Relaxed structures from a DFT study of Ta on Ge's site in GeSi3 (P-4m2)

They can include metastable forms and reference structures, such as a clean host or a free molecule. Learned potentials proposed many of the starting structures, and made any amorphous part.

A periodic cell (Ge11Si36Ta, charge +1), relaxed in r2SCAN:
48
Lattice="-3.8855 -7.7711 -5.4926 3.8855 -7.7711 5.4926 -7.7711 3.8855 5.4926" pbc="T T T"
Si -5.758 -5.918 -2.833
Si -5.752 -3.95 -1.482
Si -1.998 -3.945 -1.49
Si -1.917 -11.677 -1.356
Si -5.842 -7.77 -1.384
Si -1.934 -7.758 -1.398
Ge -3.884 -11.646 0.007
Ge 0.003 -7.754 0.007
Ge -7.78 -7.747 0.019
Ge -3.876 -7.746 -0.011
Ge -7.644 -3.895 0.003
Ge -3.871 -3.895 -0.004
Si 0.011 -14.019 1.135
Si -3.849 -9.687 1.365
Si 0.008 -9.741 1.403
Si -7.764 -5.819 1.416
Si -3.889 -5.823 1.406
Si -0.024 -5.754 1.38
Si -3.891 -1.951 1.395
Si -7.743 -1.941 1.384
Si -0.02 -1.945 1.654
Si -9.752 -2.04 2.624
Si -1.931 -9.728 2.745
Si -5.788 -9.617 2.684
Si 1.943 -9.71 2.793
Si -9.65 -5.849 2.829
Si -5.825 -5.798 2.763
Si -1.951 -5.819 2.752
Si -2.028 -1.978 2.841
Si -5.825 -1.931 2.755
Si -5.681 -11.467 4.108
Si -1.964 -7.775 4.074
Si -5.825 -7.738 4.093
Si 1.785 -7.625 4.096
Si -5.828 -3.863 4.102
Si -1.971 -3.925 4.144
Si -5.81 0.024 4.083
Ta -7.766 3.177 5.023
Ge -7.81 0.1 5.407
Ge -7.739 -7.92 5.514
Ge -3.89 -7.758 5.502
Ge -3.905 -3.881 5.534
Ge -0.104 -7.741 5.564
Si -3.896 -5.815 6.928
Si -0.01 -5.779 6.942
Si -3.879 -1.924 6.89
Si -5.847 -1.859 8.182
Si -1.973 -5.775 8.303

A periodic cell (Ge11Si36Ta, charge -3), relaxed in r2SCAN:
48
Lattice="-3.8855 -7.7711 -5.4926 3.8855 -7.7711 5.4926 -7.7711 3.8855 5.4926" pbc="T T T"
Si -1.935 -9.727 -2.693
Si -5.823 -5.795 -2.683
Si -1.922 -5.765 -2.692
Si -1.921 -11.683 -1.407
Si -5.827 -7.752 -1.386
Si -1.919 -7.743 -1.421
Si -5.85 -3.857 -1.358
Si -1.918 -3.832 -1.385
Ge -3.868 -11.659 0.004
Ge 0.006 -11.724 0.011
Ge -7.765 -7.757 0.016
Ge -0.018 -7.752 0.024
Ge -3.854 -7.741 -0.011
Ge -7.802 -3.861 0.032
Ge -3.865 -3.862 0.019
Ge 0.013 -3.788 0.019
Si -0.015 -9.741 1.345
Si -0.01 -5.775 1.348
Si -3.871 -9.683 1.367
Si -7.785 -5.821 1.424
Si -3.881 -5.815 1.414
Si -7.785 -1.92 1.418
Si -3.866 -1.929 1.429
Si 0.013 -13.595 1.504
Si 0.022 -1.865 1.457
Si -5.799 -9.713 2.718
Si -1.935 -9.709 2.75
Si 1.908 -9.749 2.698
Si 1.907 -5.8 2.703
Si -5.835 -5.836 2.767
Si -1.925 -5.82 2.759
Si -5.829 -1.923 2.763
Si -1.921 -1.946 2.799
Si 1.851 -7.784 3.962
Si -5.821 -11.655 4.052
Si -5.837 -7.791 4.074
Si -1.937 -7.772 4.093
Si -5.845 -3.879 4.095
Si -1.964 -3.889 4.119
Si -5.822 0.024 4.082
Ge -3.891 -7.767 5.485
Ge 0.019 -7.779 5.492
Ta 3.821 -7.72 5.455
Ge -3.901 -3.9 5.518
Si -3.889 -5.843 6.9
Si 0.033 -5.842 6.885
Si -3.892 -1.934 6.893
Si -1.906 -5.828 8.212

A periodic cell (Ge11Si36Ta, charge -2, atomic moments summing to 0.7 μB), relaxed in r2SCAN:
48
Lattice="-3.8855 -7.7711 -5.4926 3.8855 -7.7711 5.4926 -7.7711 3.8855 5.4926" pbc="T T T"
Si -1.931 -9.734 -2.704
Si -5.829 -5.806 -2.706
Si -1.921 -5.785 -2.705
Si -1.926 -11.687 -1.41
Si -5.826 -7.766 -1.403
Si -1.926 -7.758 -1.425
Si -5.833 -3.87 -1.374
Si -1.919 -3.852 -1.393
Ge 0 -11.715 0.009
Ge -7.767 -7.768 0.005
Ge -3.863 -7.752 -0.019
Ge -0.02 -7.769 0.013
Ge -7.777 -3.873 0.02
Ge -3.866 -3.875 0.016
Si -0.018 -9.741 1.346
Si -0.017 -5.805 1.349
Si -3.867 -9.695 1.362
Si -7.783 -5.83 1.409
Si -3.887 -5.829 1.407
Si -7.78 -1.93 1.409
Si -3.875 -1.936 1.413
Si 0.011 -13.611 1.491
Si 0.008 -1.916 1.476
Si 1.904 -9.759 2.697
Si -5.797 -9.702 2.709
Si -1.938 -9.718 2.743
Si 1.904 -5.806 2.701
Si -5.838 -5.837 2.757
Si -1.934 -5.834 2.75
Si -1.943 -1.962 2.788
Si -5.829 -1.934 2.753
Si -5.769 -11.66 4.006
Si 1.864 -7.787 3.953
Si -5.839 -7.789 4.072
Si -1.943 -7.782 4.082
Si -5.845 -3.885 4.091
Si -1.966 -3.906 4.11
Si -5.822 0.011 4.078
Ge -3.892 -7.776 5.479
Ge 0.012 -7.786 5.473
Ge -3.904 -3.903 5.518
Ge 0.013 -3.897 5.488
Ge -7.758 0.058 5.505
Si -3.892 -5.85 6.899
Si 0.027 -5.852 6.872
Si -3.892 -1.941 6.892
Si -1.909 -5.848 8.203
Ta -3.911 -3.874 10.931

A periodic cell (Ge11Si36Ta, charge -2, atomic moments summing to 1.3 μB), relaxed in r2SCAN:
48
Lattice="-3.8855 -7.7711 -5.4926 3.8855 -7.7711 5.4926 -7.7711 3.8855 5.4926" pbc="T T T"
Ta -3.879 -7.763 -5.435
Si -1.92 -9.75 -2.691
Si -5.845 -5.793 -2.698
Si -1.919 -5.771 -2.69
Si -1.922 -11.708 -1.406
Si -5.824 -7.761 -1.413
Si -1.927 -7.759 -1.428
Si -5.855 -3.856 -1.37
Si -1.931 -3.834 -1.379
Ge -3.864 -7.75 -0.023
Ge -0.011 -7.769 -0.003
Ge -7.807 -3.868 0.017
Ge -3.884 -3.865 0.019
Si -3.867 -9.704 1.354
Si -0.009 -9.731 1.359
Si -7.787 -5.823 1.4
Si -3.882 -5.826 1.391
Si -0.012 -5.815 1.361
Si -7.79 -1.932 1.406
Si -3.872 -1.925 1.404
Si 0.01 -13.529 1.529
Si 0.007 -1.998 1.526
Si -5.804 -9.718 2.688
Si -1.941 -9.72 2.74
Si 1.915 -9.727 2.706
Si -5.834 -5.838 2.74
Si -1.942 -5.833 2.745
Si -5.829 -1.93 2.74
Si -1.959 -1.97 2.803
Si -5.81 -11.659 4
Si 1.938 -7.781 4
Si -5.831 -7.797 4.054
Si -1.937 -7.782 4.069
Si -5.842 -3.887 4.07
Si -1.972 -3.92 4.112
Si -5.828 0.019 4.065
Ge -7.761 -7.814 5.487
Ge -3.887 -7.782 5.468
Ge 0.029 -7.789 5.454
Ge -3.914 -3.913 5.506
Ge 0.009 -3.905 5.485
Ge -7.761 0.045 5.499
Ge -3.884 0.007 5.484
Si -3.899 -5.859 6.883
Si 0.025 -5.857 6.864
Si -3.893 -1.941 6.867
Si -1.917 -5.836 8.187
Si -5.85 -1.948 8.193

A periodic cell (Ge11Si36Ta, charge +1), relaxed in r2SCAN:
48
Lattice="-3.8855 -7.7711 -5.4926 3.8855 -7.7711 5.4926 -7.7711 3.8855 5.4926" pbc="T T T"
Si -2.026 -9.687 -2.811
Si -2.022 -5.839 -2.814
Si -5.952 -5.799 -2.674
Si -1.976 -11.632 -1.42
Si -5.879 -7.773 -1.392
Si -1.991 -7.759 -1.435
Si -5.947 -3.852 -1.374
Si -2.038 -3.91 -1.415
Ge -0.029 -7.768 -0.003
Ge -3.917 -7.746 -0.024
Ge -0.051 -4.005 -0.035
Ge -7.928 -3.875 0.025
Ge -3.974 -3.893 0.022
Ta -11.015 -3.88 0.498
Si -0.21 -13.429 1.407
Si -3.863 -9.684 1.358
Si -7.82 -5.836 1.397
Si -3.908 -5.834 1.408
Si -0.222 -2.101 1.387
Si -7.827 -1.919 1.391
Si -3.945 -1.941 1.396
Si 0.026 -9.655 1.474
Si 0.028 -5.89 1.474
Si -5.816 -9.645 2.654
Si -5.857 -5.819 2.741
Si -5.881 -1.95 2.741
Si -1.959 -9.697 2.752
Si 2.001 -9.674 2.848
Si -1.952 -5.838 2.758
Si -2.07 -1.98 2.819
Si -5.912 -11.65 3.857
Si -5.812 -7.766 4.066
Si -1.871 -7.771 4.1
Si -5.854 -3.887 4.088
Si -1.986 -3.92 4.131
Si -5.876 -0.005 4.068
Si 2.331 -7.784 4.367
Ge -3.859 -7.775 5.47
Ge 0.133 -7.783 5.486
Ge -7.765 -7.652 5.456
Ge -3.927 -3.904 5.517
Ge -0.018 -3.877 5.497
Ge -3.948 0.003 5.485
Si -3.929 -5.855 6.883
Si -0.019 -5.839 6.859
Si -3.911 -1.936 6.878
Si -1.965 -5.892 8.156
Si -5.754 -1.996 8.341

A periodic cell (Ge11Si36Ta, atomic moments summing to 0.5 μB), relaxed in r2SCAN:
48
Lattice="-3.8855 -7.7711 -5.4926 3.8855 -7.7711 5.4926 -7.7711 3.8855 5.4926" pbc="T T T"
Si -2.034 -9.678 -2.81
Si -2.052 -5.822 -2.802
Si -5.977 -5.778 -2.662
Si -1.964 -11.631 -1.426
Si -5.884 -7.768 -1.401
Si -1.98 -7.75 -1.434
Si -2.022 -3.912 -1.392
Si -5.945 -3.841 -1.361
Ge -0.029 -7.773 0.015
Ge -3.916 -7.745 -0.032
Ge -0.049 -3.973 0.007
Ge -7.933 -3.871 0.002
Ge -3.963 -3.885 0.03
Ta -10.938 -3.835 0.484
Si -0.25 -13.477 1.434
Si -3.863 -9.684 1.352
Si -7.83 -5.831 1.386
Si -3.911 -5.836 1.409
Si -0.221 -2.01 1.359
Si -7.857 -1.924 1.391
Si -3.948 -1.935 1.408
Si 0.041 -9.672 1.478
Si 0.035 -5.888 1.48
Si -5.815 -9.657 2.642
Si -5.867 -5.825 2.741
Si -5.9 -1.947 2.741
Si -1.954 -9.695 2.75
Si -1.953 -5.837 2.762
Si -2.053 -1.98 2.81
Si 2.008 -9.672 2.865
Si 2.021 -5.9 2.865
Si -5.905 -11.678 3.812
Si -5.83 -7.779 4.06
Si -1.864 -7.772 4.099
Si -5.864 -3.888 4.089
Si -1.992 -3.914 4.127
Si -5.895 0 4.067
Si 2.389 -7.797 4.401
Ge -3.869 -7.786 5.455
Ge 0.161 -7.793 5.471
Ge -7.769 -7.687 5.488
Ge -3.932 -3.914 5.516
Ge -0.014 -3.881 5.488
Ge -3.956 0 5.479
Si -0.02 -5.851 6.845
Si -3.943 -5.872 6.876
Si -3.919 -1.94 6.874
Si -1.968 -5.902 8.125

A periodic cell (Ge23Si72Ta, charge +1), relaxed in r2SCAN:
96
Lattice="7.7711 0 -10.9852 3.8855 11.6566 -5.4926 7.7711 3.8855 10.9852" pbc="T T T"
Si 9.705 7.738 -12.36
Si 9.717 11.657 -12.368
Si 13.603 11.67 -12.371
Ge 11.651 7.774 -10.971
Ge 11.66 11.66 -10.97
Si 7.631 2.113 -9.555
Si 11.668 5.824 -9.575
Si 7.778 5.859 -9.555
Si 7.809 9.69 -9.608
Si 11.661 9.718 -9.567
Si 15.604 13.623 -9.515
Si 9.686 1.933 -8.259
Si 9.727 5.828 -8.228
Si 9.718 9.693 -8.222
Si 13.602 9.717 -8.23
Si 13.635 13.606 -8.214
Si 5.81 11.652 -7.136
Si 5.823 3.916 -6.866
Si 9.704 3.884 -6.887
Si 5.844 7.757 -6.89
Si 9.74 7.752 -6.86
Si 13.6 7.772 -6.893
Si 9.665 11.658 -6.912
Si 13.575 11.657 -6.886
Ge 7.77 3.879 -5.476
Ge 11.666 3.871 -5.476
Ge 7.781 7.755 -5.483
Ge 7.686 11.654 -5.492
Ge 11.612 11.656 -5.488
Ge 15.529 11.656 -5.488
Ge 11.689 7.744 -5.448
Ta 4.557 11.662 -5.024
Si 7.802 1.94 -4.067
Si 3.924 1.954 -4.12
Si 3.895 5.787 -4.069
Si 7.803 5.818 -4.072
Si 3.738 9.556 -4.07
Si 7.755 9.703 -4.093
Si 11.648 9.712 -4.087
Si 15.54 9.712 -4.093
Si 11.644 13.597 -4.085
Si 15.526 13.598 -4.086
Si 11.715 5.79 -4.03
Si 5.798 9.743 -2.769
Si 13.596 9.717 -2.754
Si 5.841 1.956 -2.746
Si 5.848 5.822 -2.745
Si 9.749 5.818 -2.723
Si 9.705 9.715 -2.746
Si 9.703 13.594 -2.743
Si 13.585 13.599 -2.744
Si 17.409 13.573 -2.676
Si 13.684 5.759 -2.65
Si 1.969 3.891 -1.402
Si 5.872 3.889 -1.389
Si 9.814 3.884 -1.371
Si 5.802 7.775 -1.417
Si 9.719 7.773 -1.402
Si 13.591 7.771 -1.418
Si 9.709 11.653 -1.402
Si 13.595 11.653 -1.408
Si 13.998 3.883 -1.138
Ge 3.912 3.89 -0.001
Ge 7.832 3.882 0.008
Ge 11.816 3.883 0.014
Ge 7.762 7.78 -0.019
Ge 11.661 7.771 0.007
Ge 15.543 7.868 -0.039
Ge 11.652 11.648 -0.008
Ge 15.533 11.643 -0.007
Ge 7.793 11.683 0.033
Ge 15.536 15.536 0.003
Si 3.871 1.948 1.399
Si 7.761 5.832 1.392
Si 11.641 5.825 1.405
Si 7.763 9.714 1.396
Si 11.651 9.714 1.403
Si 11.655 13.586 1.392
Si 9.698 5.83 2.742
Si 9.705 9.713 2.738
Si 13.595 9.711 2.743
Si 13.628 13.522 2.672
Si 5.833 5.826 2.754
Si 13.523 5.855 2.815
Si 9.8 13.659 2.846
Si 5.826 3.881 4.092
Si 9.707 3.886 4.087
Si 9.709 7.772 4.082
Si 9.699 11.653 4.082
Ge 7.772 3.882 5.495
Ge 7.769 7.776 5.486
Ge 11.647 7.773 5.482
Ge 11.651 11.561 5.461
Si 7.77 5.834 6.884
Si 9.743 5.897 8.162
Si 9.713 9.711 8.235

A periodic cell (Ge23Si72Ta, atomic moments summing to 0.6 μB), relaxed in r2SCAN:
96
Lattice="7.7711 0 -10.9852 3.8855 11.6566 -5.4926 7.7711 3.8855 10.9852" pbc="T T T"
Si 9.704 7.761 -12.379
Si 9.709 11.652 -12.382
Si 13.597 11.655 -12.391
Ta 7.771 0.001 -10.978
Ge 7.771 3.931 -10.981
Ge 7.768 7.776 -10.979
Ge 11.658 7.772 -10.989
Ge 11.656 11.654 -10.987
Si 11.658 5.83 -9.582
Si 7.772 5.853 -9.57
Si 7.78 9.712 -9.583
Si 11.66 9.712 -9.584
Si 15.531 13.585 -9.588
Si 7.775 2.034 -9.52
Si 9.738 1.959 -8.216
Si 5.828 5.829 -8.235
Si 9.719 5.837 -8.234
Si 5.836 9.695 -8.247
Si 9.721 9.717 -8.235
Si 13.601 9.711 -8.236
Si 13.594 13.597 -8.235
Si 5.823 3.89 -6.89
Si 9.734 3.901 -6.879
Si 5.832 7.765 -6.889
Si 9.716 7.777 -6.891
Si 13.601 7.771 -6.889
Si 5.921 11.658 -6.942
Si 9.752 11.658 -6.891
Si 13.614 11.654 -6.894
Ge 3.883 0.002 -5.481
Ge 3.886 3.88 -5.491
Ge 7.775 3.881 -5.496
Ge 11.672 3.891 -5.472
Ge 3.886 7.726 -5.494
Ge 7.774 7.769 -5.489
Ge 11.656 7.781 -5.491
Ge 7.824 11.657 -5.483
Ge 11.683 11.66 -5.486
Ge 15.55 11.653 -5.488
Si 3.899 1.949 -4.093
Si 7.771 1.939 -4.092
Si 3.886 5.804 -4.081
Si 7.771 5.823 -4.092
Si 11.654 5.842 -4.085
Si 7.78 9.709 -4.087
Si 11.663 9.719 -4.085
Si 15.544 9.712 -4.085
Si 11.659 13.599 -4.083
Si 15.536 13.594 -4.088
Si 3.885 9.622 -4.031
Si 1.957 1.962 -2.758
Si 13.597 5.853 -2.751
Si 5.835 1.944 -2.74
Si 1.943 5.823 -2.742
Si 5.832 5.822 -2.742
Si 9.709 5.827 -2.741
Si 5.848 9.705 -2.731
Si 9.719 9.714 -2.743
Si 13.603 9.718 -2.74
Si 13.6 13.601 -2.74
Si 17.464 13.588 -2.727
Si 13.51 3.884 -1.454
Si 1.941 3.888 -1.397
Si 5.817 3.883 -1.395
Si 9.681 3.882 -1.401
Si 5.841 7.76 -1.394
Si 9.714 7.77 -1.401
Si 13.599 7.781 -1.394
Si 9.713 11.655 -1.402
Si 13.598 11.659 -1.399
Ge 3.878 3.887 0.006
Ge 7.751 3.882 0.006
Ge 11.609 3.885 0.007
Ge 7.778 7.762 0.012
Ge 11.655 7.771 0.003
Ge 7.766 11.647 -0.004
Ge 11.655 11.655 0.004
Si 3.894 1.945 1.408
Si 7.769 5.819 1.411
Si 11.649 5.83 1.405
Si 7.772 9.708 1.405
Si 11.656 9.711 1.407
Si 11.655 13.596 1.408
Si 9.701 13.577 2.735
Si 5.832 1.944 2.753
Si 5.827 5.83 2.752
Si 9.712 5.826 2.752
Si 13.579 5.831 2.762
Si 9.714 9.71 2.75
Si 5.833 3.887 4.095
Si 9.717 3.885 4.095
Si 9.714 7.768 4.092
Si 9.716 11.647 4.093
Ge 7.775 3.882 5.5
Ge 7.774 7.769 5.499
Si 7.775 5.824 6.9

A periodic cell (Ge11Si36Ta, charge +1), relaxed in r2SCAN:
48
Lattice="-3.8855 -7.7711 -5.4926 3.8855 -7.7711 5.4926 -7.7711 3.8855 5.4926" pbc="T T T"
Ta -3.881 -7.76 -5.42
Si -5.859 -5.814 -2.713
Si -1.941 -11.671 -1.4
Si -5.822 -7.772 -1.399
Si -1.939 -7.764 -1.405
Si -5.85 -3.871 -1.39
Si -1.959 -3.864 -1.382
Ge -3.879 -11.654 -0.004
Ge -3.877 -7.76 -0.006
Ge -7.787 -3.887 0.037
Ge -3.899 -3.887 0.017
Si -3.868 -9.708 1.376
Si -0.008 -9.704 1.385
Si -7.772 -5.846 1.403
Si -3.884 -5.832 1.4
Si -0.006 -5.83 1.387
Si -7.774 -1.927 1.398
Si -3.89 -1.948 1.403
Si 0.002 -13.457 1.497
Si -0.004 -2.064 1.494
Si -5.817 -9.686 2.698
Si -1.942 -9.72 2.737
Si -5.825 -5.831 2.741
Si -1.94 -5.827 2.741
Si -5.832 -1.947 2.741
Si -9.685 -5.838 2.778
Si -1.982 -1.962 2.787
Si -9.681 -1.919 2.777
Si -5.787 -11.66 3.999
Si 1.898 -7.773 4.006
Si -5.808 -7.776 4.063
Si -1.934 -7.777 4.064
Si -5.826 -3.89 4.078
Si -1.953 -3.908 4.108
Si -5.818 -0.005 4.067
Ge -7.755 -7.753 5.45
Ge -3.873 -7.779 5.472
Ge -0.005 -7.779 5.5
Ge -7.766 -3.878 5.48
Ge -3.897 -3.9 5.499
Ge -7.764 -0.005 5.452
Ge -3.887 0.001 5.481
Si -3.89 -5.849 6.873
Si 0.009 -5.825 6.874
Si -3.885 -1.943 6.867
Si -5.833 -5.867 8.204
Si -1.938 -5.866 8.196
Si -5.828 -1.91 8.202

A periodic cell (Ge23Si72Ta, charge +1), relaxed in r2SCAN:
96
Lattice="7.7711 0 -10.9852 3.8855 11.6566 -5.4926 7.7711 3.8855 10.9852" pbc="T T T"
Si 9.714 7.764 -12.372
Si 9.714 11.663 -12.372
Si 13.598 11.661 -12.375
Ge 11.657 7.771 -10.979
Ge 11.657 11.657 -10.981
Si 7.774 5.838 -9.568
Si 11.66 5.833 -9.575
Si 7.783 9.71 -9.593
Si 11.658 9.72 -9.58
Si 15.53 13.596 -9.592
Si 7.783 2.019 -9.514
Si 9.748 1.955 -8.206
Si 9.719 5.831 -8.234
Si 9.715 9.712 -8.242
Si 13.598 9.713 -8.239
Si 13.599 13.593 -8.237
Si 5.902 11.657 -6.973
Si 5.829 3.898 -6.88
Si 9.719 3.904 -6.872
Si 5.84 7.767 -6.891
Si 9.71 7.778 -6.893
Si 13.598 7.775 -6.897
Si 9.718 11.657 -6.897
Si 13.597 11.655 -6.893
Ge 7.773 3.888 -5.484
Ge 11.666 3.891 -5.482
Ge 7.775 7.768 -5.49
Ge 11.656 7.782 -5.504
Ge 7.79 11.657 -5.465
Ge 11.655 11.659 -5.489
Ge 15.538 11.655 -5.491
Si 3.897 1.948 -4.091
Si 7.771 1.946 -4.085
Si 3.891 5.821 -4.078
Si 7.773 5.833 -4.081
Si 11.646 5.848 -4.099
Si 7.776 9.706 -4.083
Si 11.654 9.72 -4.09
Si 15.543 9.717 -4.089
Si 11.655 13.607 -4.091
Si 15.533 13.596 -4.084
Si 3.883 9.623 -4.007
Si 13.596 5.866 -2.777
Si 13.599 9.715 -2.754
Si 5.832 1.943 -2.742
Si 5.833 5.827 -2.741
Si 9.717 5.83 -2.745
Si 5.858 9.704 -2.714
Si 9.718 9.71 -2.744
Si 9.722 13.6 -2.743
Si 13.591 13.599 -2.746
Si 17.45 13.596 -2.716
Si 13.512 3.889 -1.49
Si 1.955 3.896 -1.399
Si 5.827 3.888 -1.398
Si 9.705 3.887 -1.408
Si 5.835 7.761 -1.379
Si 9.712 7.772 -1.398
Si 13.591 7.783 -1.402
Si 9.711 11.657 -1.405
Si 13.595 11.657 -1.407
Ge 3.889 3.89 0.004
Ge 7.772 3.89 0.003
Ge 11.633 3.886 0.022
Ge 7.78 7.769 0.01
Ge 11.654 7.775 0
Ge 15.543 7.805 -0.024
Ge 7.773 11.65 -0.004
Ge 11.654 11.651 -0.011
Ge 15.535 11.655 -0.008
Si 3.894 1.958 1.412
Si 7.774 5.832 1.411
Si 11.654 5.842 1.407
Si 7.769 9.718 1.407
Si 11.655 9.721 1.404
Si 11.657 13.597 1.388
Si 5.832 5.828 2.748
Si 9.713 9.707 2.741
Si 13.596 9.714 2.745
Si 9.709 13.56 2.716
Si 13.607 13.566 2.716
Si 9.715 5.826 2.75
Si 13.573 5.836 2.773
Si 5.829 3.889 4.094
Si 9.715 3.887 4.091
Si 9.714 7.773 4.091
Si 9.702 11.647 4.091
Ge 7.773 3.886 5.489
Ge 11.653 3.885 5.494
Ge 7.77 7.78 5.482
Ge 11.648 7.774 5.496
Ge 11.656 11.625 5.47
Ta 11.647 15.53 5.49
Si 7.77 5.84 6.879
Si 9.713 5.864 8.211
Si 9.714 9.719 8.236

A periodic cell (Ge11Si36Ta, charge -1, atomic moments summing to 1.1 μB), relaxed in r2SCAN:
48
Lattice="-3.8855 -7.7711 -5.4926 3.8855 -7.7711 5.4926 -7.7711 3.8855 5.4926" pbc="T T T"
Si -1.927 -9.729 -2.693
Si -5.844 -5.809 -2.7
Si -1.93 -5.787 -2.698
Si -1.946 -11.674 -1.389
Si -5.845 -7.768 -1.386
Si -1.938 -7.758 -1.399
Si -5.85 -3.879 -1.363
Si -1.942 -3.855 -1.368
Ge -3.889 -11.656 0.013
Ge -0.012 -11.695 0.007
Ge -3.881 -7.756 -0.001
Ge -0.019 -7.762 0.027
Ge -7.798 -3.873 0.028
Ge -3.89 -3.884 0.02
Ge -0.005 -3.834 0.02
Si -3.883 -9.697 1.39
Si -0.028 -9.733 1.371
Si -7.795 -5.828 1.414
Si -3.895 -5.826 1.418
Si -0.024 -5.802 1.381
Si -3.889 -1.955 1.428
Si -7.797 -1.93 1.415
Si 0 -13.573 1.493
Si 0.001 -1.946 1.495
Si 1.894 -9.751 2.718
Si -5.823 -9.71 2.721
Si 1.906 -5.796 2.718
Si -1.95 -9.725 2.756
Si -5.845 -5.833 2.758
Si -1.948 -5.832 2.765
Si -1.954 -1.967 2.801
Si -5.846 -1.933 2.757
Si 1.832 -7.779 3.999
Si -5.826 -11.658 4.056
Si -5.855 -7.786 4.078
Si -1.971 -7.783 4.096
Si -5.853 -3.883 4.096
Si -1.972 -3.903 4.126
Si -5.846 0.015 4.087
Ge -3.919 -7.774 5.49
Ge -0.027 -7.789 5.504
Ta 3.817 -7.756 5.497
Ge -3.915 -3.909 5.515
Ge -3.906 0.002 5.505
Si -3.905 -5.849 6.908
Si 0.007 -5.839 6.887
Si -3.904 -1.948 6.891
Si -1.931 -5.834 8.218

A periodic cell (Ge23Si72Ta, charge -1, atomic moments summing to 1.1 μB), relaxed in r2SCAN:
96
Lattice="7.7711 0 -10.9852 3.8855 11.6566 -5.4926 7.7711 3.8855 10.9852" pbc="T T T"
Si 9.712 9.698 -13.709
Si 9.704 7.762 -12.379
Si 9.717 11.661 -12.386
Si 13.594 11.655 -12.399
Ge 7.778 3.912 -10.986
Ge 7.776 7.771 -10.988
Ge 11.658 7.77 -10.987
Ge 11.66 11.656 -10.988
Si 7.774 5.847 -9.58
Si 11.659 5.833 -9.578
Si 7.781 9.712 -9.603
Si 11.66 9.719 -9.58
Si 15.539 13.586 -9.597
Si 7.777 2.015 -9.515
Si 5.856 9.702 -8.264
Si 5.824 1.963 -8.211
Si 9.728 1.966 -8.212
Si 5.838 5.835 -8.235
Si 9.716 5.83 -8.237
Si 9.712 9.717 -8.246
Si 13.606 9.713 -8.242
Si 13.605 13.599 -8.238
Si 5.895 11.653 -6.957
Si 5.82 3.903 -6.882
Si 9.736 3.902 -6.869
Si 5.831 7.779 -6.894
Si 9.708 7.782 -6.901
Si 13.604 7.777 -6.893
Si 9.733 11.659 -6.889
Si 13.617 11.658 -6.892
Ge 3.893 0.002 -5.495
Ge 3.891 3.891 -5.486
Ge 7.774 3.888 -5.491
Ge 11.67 3.9 -5.471
Ge 3.89 7.752 -5.49
Ge 7.77 7.772 -5.493
Ge 11.65 7.786 -5.509
Ge 7.789 11.654 -5.491
Ge 11.676 11.664 -5.497
Ge 15.559 11.66 -5.49
Si 7.774 1.945 -4.085
Si 3.896 1.956 -4.103
Si 3.887 5.82 -4.085
Si 7.774 5.834 -4.083
Si 11.656 5.863 -4.095
Si 7.77 9.714 -4.085
Si 11.659 9.725 -4.092
Si 15.551 9.72 -4.085
Si 11.659 13.606 -4.085
Si 15.553 13.604 -4.081
Si 3.89 9.654 -4.036
Si 1.964 1.954 -2.766
Si 13.588 5.845 -2.766
Si 9.714 9.708 -2.75
Si 5.83 1.942 -2.744
Si 1.952 5.824 -2.743
Si 5.83 5.826 -2.741
Si 9.718 5.832 -2.744
Si 5.839 9.689 -2.728
Si 13.604 9.708 -2.749
Si 9.714 13.598 -2.746
Si 13.606 13.597 -2.747
Si 13.53 3.886 -1.472
Si 1.942 3.887 -1.403
Si 5.82 3.887 -1.395
Si 9.702 3.89 -1.397
Si 5.848 7.764 -1.38
Si 9.723 7.773 -1.393
Si 13.607 7.773 -1.399
Si 9.715 11.654 -1.403
Si 13.601 11.654 -1.403
Ge 3.878 3.884 0.002
Ge 7.763 3.886 -0.001
Ge 11.645 3.883 0
Ta 15.54 3.897 -0.006
Ge 7.786 7.759 0.016
Ge 11.667 7.769 0.005
Ge 7.759 11.649 -0.019
Ge 11.659 11.659 0.001
Si 3.884 1.946 1.409
Si 7.781 5.823 1.418
Si 11.669 5.831 1.41
Si 7.779 9.718 1.402
Si 11.665 9.719 1.41
Si 11.662 13.604 1.408
Si 5.832 5.826 2.75
Si 9.727 5.825 2.75
Si 9.718 9.714 2.746
Si 9.698 13.58 2.722
Si 5.833 3.887 4.099
Si 9.722 3.887 4.093
Si 9.72 7.775 4.095
Si 9.725 11.657 4.09
Ge 7.78 3.884 5.494
Ge 7.776 7.77 5.496
Si 7.777 5.831 6.9

A periodic cell (Ge11Si36Ta, atomic moments summing to 0.6 μB), relaxed in r2SCAN:
48
Lattice="-3.8855 -7.7711 -5.4926 3.8855 -7.7711 5.4926 -7.7711 3.8855 5.4926" pbc="T T T"
Ta -3.834 -7.786 -5.391
Si -5.829 -5.828 -2.663
Si -1.893 -9.767 -2.641
Si -1.895 -5.812 -2.648
Si -5.805 -7.789 -1.353
Si -1.904 -7.785 -1.354
Si -1.908 -11.707 -1.341
Si -5.839 -3.898 -1.33
Si -1.925 -3.882 -1.322
Ge -3.861 -11.691 0.045
Ge -7.762 -7.796 0.029
Ge -3.847 -7.781 0.033
Ge 0.025 -7.791 0.058
Ge -7.797 -3.901 0.072
Ge -3.877 -3.91 0.066
Si 0.023 -9.751 1.426
Si -3.841 -9.725 1.409
Si -7.769 -5.866 1.443
Si -3.862 -5.856 1.449
Si 0.023 -5.838 1.427
Si -7.771 -1.946 1.444
Si -3.861 -1.971 1.453
Si 0.03 -13.509 1.56
Si 0.037 -2.064 1.559
Si -5.787 -9.719 2.724
Si -1.917 -9.746 2.784
Si -5.815 -5.856 2.781
Si -1.912 -5.849 2.791
Si -5.816 -1.964 2.781
Si -1.941 -1.985 2.833
Si -5.766 -11.683 3.997
Si -5.8 -7.811 4.103
Si -1.908 -7.803 4.114
Si 1.944 -7.804 4.061
Si -5.82 -3.912 4.12
Si -5.811 -0.015 4.109
Si -1.942 -3.926 4.159
Ge -7.732 -7.812 5.521
Ge -3.86 -7.802 5.508
Ge 0.04 -7.814 5.527
Ge -3.889 -3.93 5.542
Ge -7.741 0 5.528
Si -3.871 -5.879 6.916
Si 0.042 -5.872 6.912
Si -3.871 -1.967 6.908
Si -1.903 -5.881 8.219
Si -5.811 -5.885 8.256
Si -5.811 -1.95 8.252
